Relaxed structures from a DFT study of Cu on W's site at the 1/2⟨111⟩ edge dislocation in W (Im-3m)

They can include metastable forms and reference structures, such as a clean host or a free molecule. Learned potentials proposed many of the starting structures, and made any amorphous part.

The defect in the dipole's cell (CuW608), relaxed in PBEsol with the first 428 atoms held:
609
Lattice="39.8148 0 0 0.4843 31.2347 -2.5757 0 0 7.7272" pbc="T T T"
W 19.298 15.622 -1.289
W 0.711 15.689 -1.291
W 3.355 15.82 -1.294
W 16.659 15.759 -1.286
W 6.01 15.929 -1.294
W 14.012 15.882 -1.284
W 8.679 15.984 -1.291
W 11.351 15.967 -1.287
W 0.592 20.234 -1.29
W 3.272 20.339 -1.292
W 16.762 20.297 -1.286
W 5.967 20.417 -1.292
W 11.377 20.444 -1.288
W 14.076 20.389 -1.286
W 8.672 20.455 -1.29
W 0.388 24.712 -1.285
W 3.152 24.807 -1.289
W 16.925 24.777 -1.291
W 5.909 24.88 -1.291
W 8.663 24.918 -1.29
W 11.415 24.911 -1.289
W 14.168 24.861 -1.289
W 19.92 29.047 -1.291
W 40.011 29.091 -1.287
W 3.028 29.21 -1.289
W 17.08 29.177 -1.29
W 5.849 29.31 -1.29
W 14.257 29.289 -1.29
W 8.653 29.368 -1.291
W 11.45 29.361 -1.29
W 5.374 9.097 -0.057
W 7.901 9.272 -0.063
W 0.574 0.068 -0.001
W 17.627 0.074 -0.002
W 3.426 0.197 -0.001
W 14.772 0.211 -0.003
W 6.273 0.311 -0.003
W 11.928 0.324 0
W 9.102 0.365 -0.002
W 26.237 4.12 -0.001
W 29.012 4.095 0
W 31.789 4.123 0.001
W 23.455 4.192 0
W 34.573 4.195 0
W 20.657 4.295 0.002
W 37.372 4.295 -0.003
W 0.37 4.408 -0.006
W 17.84 4.415 0.005
W 3.21 4.536 -0.01
W 14.991 4.553 0.006
W 6.105 4.687 -0.01
W 12.079 4.715 -0.001
W 9.093 4.819 0
W 23.569 8.638 -0.002
W 26.292 8.576 -0.002
W 29.019 8.553 -0.001
W 31.748 8.574 0.001
W 34.474 8.634 0.002
W 20.855 8.729 0.001
W 37.193 8.722 -0.002
W 18.154 8.838 0.008
W 39.901 8.827 -0.008
W 2.76 8.949 -0.023
W 15.489 8.968 0.026
W 10.375 9.293 0.041
W 37.052 13.234 0.002
W 21.007 13.252 -0.003
W 18.364 13.384 -0.001
W 39.701 13.363 0
W 2.523 13.502 -0.004
W 15.731 13.528 0.002
W 5.157 13.643 -0.005
W 7.801 13.742 -0.004
W 13.098 13.666 0.002
W 10.452 13.753 0
W 18.472 17.949 0.001
W 39.592 17.923 -0.003
W 2.43 18.047 -0.005
W 5.097 18.148 -0.005
W 15.82 18.071 0.002
W 7.779 18.21 -0.003
W 10.468 18.217 0
W 13.151 18.166 0.002
W 2.308 22.552 -0.002
W 5.031 22.632 -0.004
W 15.933 22.578 -0.001
W 7.758 22.681 -0.003
W 10.486 22.687 -0.001
W 13.212 22.651 0
W 18.875 26.91 -0.005
W 39.164 26.873 0.003
W 2.158 26.983 0
W 16.072 27.02 -0.002
W 4.952 27.076 -0.002
W 7.733 27.134 -0.003
W 10.508 27.145 -0.002
W 13.285 27.104 -0.001
W 21.919 31.124 0
W 36.119 31.087 -0.002
W 38.972 31.217 -0.001
W 12.895 9.13 0.063
W 7.845 6.914 1.249
W 25.276 1.925 1.288
W 28.078 1.872 1.288
W 30.875 1.887 1.288
W 22.458 2.027 1.288
W 33.685 1.962 1.288
W 36.509 2.071 1.286
W 19.623 2.152 1.289
W 39.346 2.193 1.285
W 2.385 2.325 1.284
W 16.77 2.29 1.288
W 13.895 2.44 1.286
W 5.261 2.468 1.286
W 8.141 2.579 1.282
W 11.014 2.568 1.288
W 28.098 6.325 1.287
W 30.85 6.332 1.288
W 22.591 6.436 1.289
W 25.346 6.362 1.287
W 33.605 6.383 1.288
W 19.829 6.534 1.292
W 36.365 6.465 1.286
W 17.058 6.646 1.3
W 39.13 6.564 1.281
W 2.091 6.674 1.271
W 4.908 6.789 1.259
W 14.248 6.765 1.31
W 11.331 6.902 1.325
W 25.418 10.831 1.284
W 28.12 10.79 1.286
W 30.826 10.796 1.288
W 33.528 10.847 1.29
W 22.728 10.913 1.284
W 36.219 10.936 1.29
W 20.054 11.022 1.287
W 38.894 11.047 1.287
W 17.401 11.149 1.293
W 1.731 11.175 1.279
W 4.355 11.326 1.27
W 14.775 11.3 1.302
W 6.958 11.479 1.267
W 9.565 11.543 1.288
W 12.173 11.461 1.306
W 38.766 15.598 1.287
W 1.592 15.734 1.284
W 17.539 15.714 1.289
W 14.896 15.844 1.292
W 4.239 15.86 1.281
W 12.24 15.945 1.29
W 6.899 15.955 1.283
W 9.57 15.986 1.287
W 1.483 20.271 1.284
W 17.653 20.261 1.288
W 4.169 20.369 1.283
W 6.868 20.435 1.285
W 12.278 20.431 1.289
W 14.973 20.361 1.29
W 9.574 20.457 1.287
W 1.309 24.746 1.289
W 17.845 24.745 1.283
W 4.072 24.835 1.286
W 15.086 24.836 1.286
W 6.828 24.898 1.285
W 9.58 24.921 1.286
W 12.332 24.899 1.287
W 38.115 29.006 1.289
W 1.141 29.131 1.288
W 18.025 29.135 1.285
W 3.97 29.246 1.286
W 6.786 29.336 1.285
W 12.383 29.343 1.285
W 15.196 29.255 1.286
W 9.586 29.374 1.285
W 3.644 8.994 2.544
W 6.228 9.16 2.504
W 8.746 9.3 2.54
W 18.579 0.028 2.575
W 1.525 0.112 2.575
W 4.377 0.238 2.574
W 15.724 0.166 2.573
W 7.218 0.338 2.571
W 12.874 0.291 2.574
W 10.042 0.362 2.574
W 27.163 4.106 2.575
W 29.937 4.099 2.576
W 32.716 4.143 2.576
W 24.384 4.164 2.575
W 35.505 4.226 2.575
W 21.591 4.258 2.577
W 38.308 4.331 2.572
W 1.313 4.449 2.568
W 18.781 4.373 2.579
W 15.946 4.505 2.583
W 4.167 4.583 2.566
W 7.089 4.737 2.574
W 13.058 4.661 2.581
W 10.076 4.81 2.566
W 24.476 8.614 2.573
W 27.2 8.563 2.574
W 29.928 8.555 2.576
W 32.656 8.59 2.577
W 21.758 8.696 2.575
W 35.381 8.661 2.577
W 19.052 8.8 2.581
W 38.098 8.755 2.572
W 0.982 8.865 2.564
W 16.375 8.921 2.593
W 13.754 9.07 2.625
W 11.222 9.255 2.642
W 21.891 13.211 2.572
W 19.244 13.339 2.574
W 37.936 13.276 2.577
W 0.766 13.408 2.574
W 16.608 13.479 2.577
W 3.401 13.55 2.571
W 13.976 13.623 2.578
W 6.037 13.683 2.571
W 11.336 13.732 2.577
W 8.685 13.758 2.573
W 0.66 17.966 2.572
W 16.705 18.033 2.577
W 3.317 18.084 2.57
W 14.043 18.138 2.578
W 5.99 18.174 2.571
W 8.675 18.219 2.573
W 11.364 18.205 2.576
W 0.498 22.487 2.577
W 16.838 22.548 2.574
W 3.215 22.581 2.572
W 14.12 22.63 2.576
W 5.939 22.653 2.572
W 8.667 22.688 2.573
W 11.395 22.68 2.575
W 40.102 26.911 2.577
W 3.09 27.016 2.574
W 17.005 26.986 2.572
W 5.88 27.1 2.573
W 8.658 27.144 2.573
W 11.433 27.137 2.574
W 14.212 27.08 2.574
W 22.871 31.078 2.576
W 37.07 31.13 2.574
W 20.015 31.216 2.575
W 3.022 6.712 3.841
W 5.87 6.835 3.829
W 5.223 11.382 3.842
W 7.826 11.514 3.846
W 26.212 1.9 3.864
W 29.01 1.869 3.864
W 31.81 1.906 3.864
W 23.399 1.989 3.863
W 34.625 1.996 3.863
W 20.57 2.109 3.864
W 37.454 2.111 3.861
W 0.48 2.236 3.86
W 17.724 2.243 3.864
W 3.342 2.372 3.86
W 14.856 2.39 3.862
W 6.223 2.512 3.862
W 11.973 2.532 3.86
W 9.099 2.584 3.859
W 26.263 6.345 3.862
W 29.015 6.322 3.863
W 31.768 6.345 3.864
W 23.51 6.408 3.863
W 34.524 6.407 3.863
W 20.75 6.499 3.866
W 37.286 6.497 3.86
W 0.238 6.599 3.854
W 17.984 6.607 3.872
W 15.193 6.724 3.884
W 8.96 6.919 3.85
W 12.319 6.864 3.899
W 26.318 10.813 3.861
W 29.022 10.786 3.862
W 31.728 10.808 3.864
W 23.624 10.882 3.859
W 34.427 10.874 3.866
W 20.943 10.983 3.861
W 37.113 10.971 3.865
W 18.283 11.105 3.866
W 39.78 11.088 3.86
W 2.609 11.222 3.852
W 15.648 11.246 3.874
W 13.041 11.413 3.883
W 10.437 11.53 3.874
W 39.646 15.643 3.862
W 18.419 15.668 3.863
W 2.473 15.778 3.858
W 15.778 15.802 3.867
W 5.124 15.897 3.857
W 13.127 15.916 3.867
W 7.788 15.974 3.86
W 10.46 15.981 3.864
W 2.377 20.306 3.859
W 15.868 20.331 3.865
W 5.068 20.395 3.859
W 7.77 20.447 3.861
W 13.178 20.412 3.865
W 10.476 20.453 3.863
W 2.231 24.778 3.863
W 16.005 24.808 3.861
W 4.99 24.859 3.861
W 7.746 24.911 3.861
W 10.498 24.919 3.862
W 13.25 24.882 3.862
W 39.063 29.049 3.864
W 18.971 29.092 3.86
W 2.086 29.171 3.863
W 16.137 29.217 3.861
W 4.91 29.28 3.861
W 13.319 29.319 3.861
W 7.72 29.356 3.861
W 10.518 29.371 3.861
W 16.676 0.12 5.149
W 5.325 0.277 5.149
W 13.822 0.253 5.149
W 8.161 0.356 5.148
W 36.438 4.259 5.149
W 39.246 4.369 5.146
W 2.259 4.491 5.142
W 5.133 4.634 5.141
W 11.078 4.768 5.137
W 25.384 8.593 5.149
W 39.001 8.79 5.146
W 1.873 8.905 5.135
W 4.513 9.043 5.108
W 7.064 9.223 5.073
W 20.125 13.295 5.148
W 1.645 13.455 5.149
W 4.278 13.598 5.146
W 6.918 13.717 5.147
W 1.544 18.008 5.147
W 4.206 18.118 5.146
W 6.884 18.195 5.147
W 17.742 22.515 5.148
W 4.122 22.608 5.147
W 6.848 22.669 5.148
W 17.939 26.949 5.147
W 6.806 27.119 5.148
W 9.583 27.148 5.149
W 15.141 27.052 5.149
W 39.438 0.025 5.15
W 2.475 0.155 5.151
W 10.984 0.347 5.151
W 25.311 4.14 5.151
W 28.088 4.098 5.151
W 30.863 4.108 5.152
W 22.524 4.224 5.152
W 33.644 4.167 5.151
W 19.72 4.334 5.154
W 16.896 4.459 5.158
W 14.028 4.606 5.156
W 8.095 4.783 5.159
W 28.11 8.556 5.15
W 30.838 8.562 5.152
W 33.565 8.611 5.153
W 22.663 8.666 5.15
W 36.287 8.69 5.151
W 19.952 8.763 5.154
W 17.263 8.878 5.163
W 14.616 9.017 5.187
W 12.057 9.2 5.225
W 9.556 9.3 5.156
W 36.167 13.195 5.154
W 38.819 13.319 5.152
W 17.486 13.431 5.151
W 14.854 13.577 5.154
W 12.218 13.703 5.154
W 9.568 13.762 5.15
W 17.589 17.992 5.153
W 14.932 18.106 5.154
W 9.572 18.221 5.15
W 12.259 18.189 5.153
W 1.403 22.52 5.151
W 15.027 22.606 5.151
W 9.577 22.69 5.15
W 12.304 22.668 5.151
W 1.223 26.947 5.152
W 4.022 27.047 5.15
W 12.358 27.123 5.15
W 35.168 31.045 5.15
W 20.968 31.17 5.151
W 38.021 31.173 5.15
W 27.145 1.883 6.44
W 29.943 1.875 6.44
W 32.746 1.932 6.439
W 24.338 1.955 6.439
W 35.567 2.032 6.438
W 21.515 2.067 6.44
W 18.675 2.197 6.44
W 38.399 2.151 6.436
W 1.431 2.28 6.436
W 15.814 2.339 6.439
W 4.301 2.42 6.437
W 12.933 2.49 6.436
W 7.182 2.55 6.436
W 10.057 2.582 6.439
W 27.181 6.332 6.438
W 29.933 6.325 6.439
W 24.428 6.383 6.439
W 32.686 6.362 6.44
W 35.444 6.435 6.438
W 21.671 6.467 6.441
W 38.208 6.53 6.435
W 1.163 6.636 6.426
W 18.907 6.569 6.446
W 3.961 6.749 6.413
W 6.849 6.882 6.393
W 27.219 10.799 6.437
W 29.924 10.788 6.439
W 32.629 10.825 6.441
W 21.835 10.947 6.436
W 24.52 10.855 6.435
W 35.324 10.903 6.442
W 38.005 11.008 6.439
W 0.849 11.131 6.433
W 19.167 11.063 6.44
W 16.523 11.196 6.447
W 3.483 11.273 6.424
W 6.089 11.435 6.417
W 8.694 11.537 6.429
W 16.128 6.685 6.456
W 13.293 6.811 6.466
W 10.273 6.922 6.451
W 13.906 11.357 6.457
W 11.304 11.501 6.455
W 29.901 19.713 -1.279
W 27.311 19.76 -1.288
W 32.496 19.821 -1.26
W 24.7 19.895 -1.307
W 35.103 19.978 -1.273
W 22.08 20.053 -1.298
W 37.743 20.113 -1.283
W 19.433 20.182 -1.291
W 28.376 24.23 -1.275
W 25.309 24.436 -1.325
W 34.634 24.494 -1.262
W 22.474 24.559 -1.306
W 37.431 24.605 -1.276
W 19.692 24.674 -1.297
W 28.542 28.647 -1.291
W 25.668 28.749 -1.289
W 31.408 28.683 -1.284
W 34.291 28.822 -1.287
W 22.784 28.903 -1.289
W 37.163 28.962 -1.286
W 31.765 24.358 -1.239
W 26.594 22.08 -0.1
W 29.024 13.024 -0.001
W 23.665 13.139 -0.004
W 26.338 13.057 -0.004
W 31.712 13.051 0.002
W 34.389 13.126 0.003
W 26.379 17.542 -0.006
W 29.027 17.482 -0.001
W 31.678 17.529 0.005
W 23.745 17.672 -0.006
W 34.313 17.652 0.005
W 21.113 17.816 -0.002
W 36.948 17.791 0.002
Cu 29.03 21.872 -0.011
W 24.007 22.232 -0.038
W 34.049 22.207 0.04
W 36.709 22.339 0.015
W 21.345 22.367 -0.015
W 18.648 22.48 -0.005
W 39.406 22.451 0.004
W 27.529 26.45 0.003
W 30.5 26.437 -0.003
W 24.576 26.636 -0.008
W 33.459 26.61 0.01
W 21.704 26.784 -0.008
W 36.335 26.751 0.008
W 27.613 30.891 -0.002
W 30.433 30.882 0.003
W 24.776 30.987 -0.001
W 33.267 30.963 0.001
W 31.467 22.06 0.103
W 26.27 24.374 1.243
W 25.471 15.331 1.283
W 28.136 15.265 1.286
W 30.808 15.272 1.291
W 22.819 15.445 1.283
W 33.471 15.35 1.293
W 36.122 15.468 1.29
W 20.179 15.577 1.286
W 28.158 19.72 1.279
W 30.748 19.747 1.288
W 25.563 19.84 1.26
W 33.359 19.872 1.307
W 22.956 20.003 1.273
W 35.978 20.026 1.298
W 20.316 20.141 1.282
W 38.627 20.155 1.29
W 29.628 24.228 1.274
W 32.725 24.414 1.329
W 23.408 24.519 1.264
W 35.568 24.531 1.308
W 20.614 24.637 1.276
W 38.355 24.642 1.296
W 29.496 28.644 1.291
W 26.63 28.699 1.285
W 32.369 28.727 1.29
W 23.745 28.852 1.287
W 35.252 28.87 1.289
W 20.873 29 1.285
W 27.389 21.985 2.458
W 24.857 22.176 2.524
W 27.232 13.039 2.573
W 29.92 13.027 2.576
W 24.553 13.106 2.571
W 32.606 13.07 2.578
W 35.278 13.16 2.579
W 27.26 17.512 2.572
W 29.913 17.491 2.577
W 24.624 17.628 2.569
W 32.553 17.571 2.578
W 35.191 17.697 2.58
W 21.991 17.768 2.571
W 37.827 17.836 2.576
W 19.354 17.906 2.576
W 29.845 21.939 2.609
W 22.23 22.324 2.554
W 34.941 22.252 2.603
W 19.548 22.445 2.569
W 37.608 22.378 2.586
W 28.523 26.403 2.573
W 31.487 26.487 2.575
W 25.547 26.578 2.571
W 22.654 26.739 2.566
W 34.426 26.66 2.586
W 37.281 26.793 2.582
W 19.816 26.87 2.57
W 25.724 30.949 2.574
W 28.553 30.875 2.576
W 31.375 30.901 2.579
W 34.217 31.002 2.576
W 32.351 22.087 2.65
W 26.426 19.789 3.841
W 23.827 19.947 3.846
W 27.284 24.322 3.829
W 24.357 24.477 3.836
W 21.543 24.598 3.848
W 26.356 15.3 3.859
W 29.026 15.258 3.863
W 31.698 15.291 3.867
W 23.701 15.403 3.858
W 34.356 15.386 3.868
W 21.058 15.532 3.861
W 37.003 15.511 3.865
W 29.029 19.697 3.863
W 31.632 19.775 3.886
W 34.232 19.922 3.882
W 21.2 20.097 3.856
W 36.859 20.07 3.871
W 18.544 20.223 3.863
W 39.515 20.196 3.863
W 30.738 24.311 3.902
W 33.681 24.453 3.894
W 36.501 24.568 3.88
W 18.768 24.71 3.857
W 39.279 24.677 3.869
W 27.589 28.664 3.859
W 30.449 28.654 3.869
W 24.709 28.797 3.864
W 33.328 28.771 3.863
W 36.208 28.917 3.865
W 21.828 28.953 3.861
W 28.129 13.029 5.149
W 25.445 13.079 5.147
W 22.777 13.175 5.147
W 28.142 17.495 5.15
W 25.505 17.586 5.148
W 22.869 17.72 5.146
W 28.217 21.943 5.107
W 25.71 22.111 5.082
W 23.115 22.279 5.126
W 20.446 22.407 5.141
W 23.61 26.69 5.142
W 20.757 26.828 5.144
W 26.67 30.916 5.149
W 30.817 13.035 5.152
W 33.499 13.096 5.155
W 30.795 17.503 5.154
W 33.434 17.61 5.157
W 36.069 17.744 5.155
W 20.235 17.861 5.151
W 38.709 17.88 5.15
W 33.201 22.152 5.207
W 35.825 22.296 5.174
W 38.506 22.415 5.158
W 29.507 26.399 5.156
W 26.543 26.505 5.153
W 32.486 26.555 5.157
W 35.383 26.708 5.161
W 38.224 26.833 5.156
W 29.494 30.872 5.152
W 32.32 30.929 5.154
W 23.825 31.031 5.151
W 30.672 21.972 5.27
W 27.246 15.278 6.435
W 29.916 15.262 6.44
W 32.584 15.319 6.443
W 24.585 15.365 6.433
W 35.239 15.426 6.442
W 21.938 15.488 6.435
W 37.884 15.555 6.44
